Relaxed surfaces of CrTeI (Pmmn)

Miller indices refer to the conventional cell with roughly a = 3.9 Å, b = 5.4 Å, c = 8.6 Å. A slab's termination, or an adsorbate's site, needn't be the most stable one. Unless it was free, the lattice is the bulk crystal's, which may come from another functional.

A (001) slab (4 Cr, 4 I and 4 Te atoms, net moment 12.1 μB), relaxed in r2SCAN+rVV10:
12
Lattice="3.92 0 0 0 5.4595 0 0 0 28.8392" pbc="T T F"
I 2.94 1.365 7.103
Cr 0.98 1.365 9.011
Te 0.98 4.095 9.47
Te 2.94 1.365 10.909
Cr 2.94 4.095 11.362
I 0.98 4.095 13.26
I 2.94 1.365 15.579
Cr 0.98 1.365 17.477
Te 0.98 4.095 17.93
Te 2.94 1.365 19.369
Cr 2.94 4.095 19.828
I 0.98 4.095 21.736
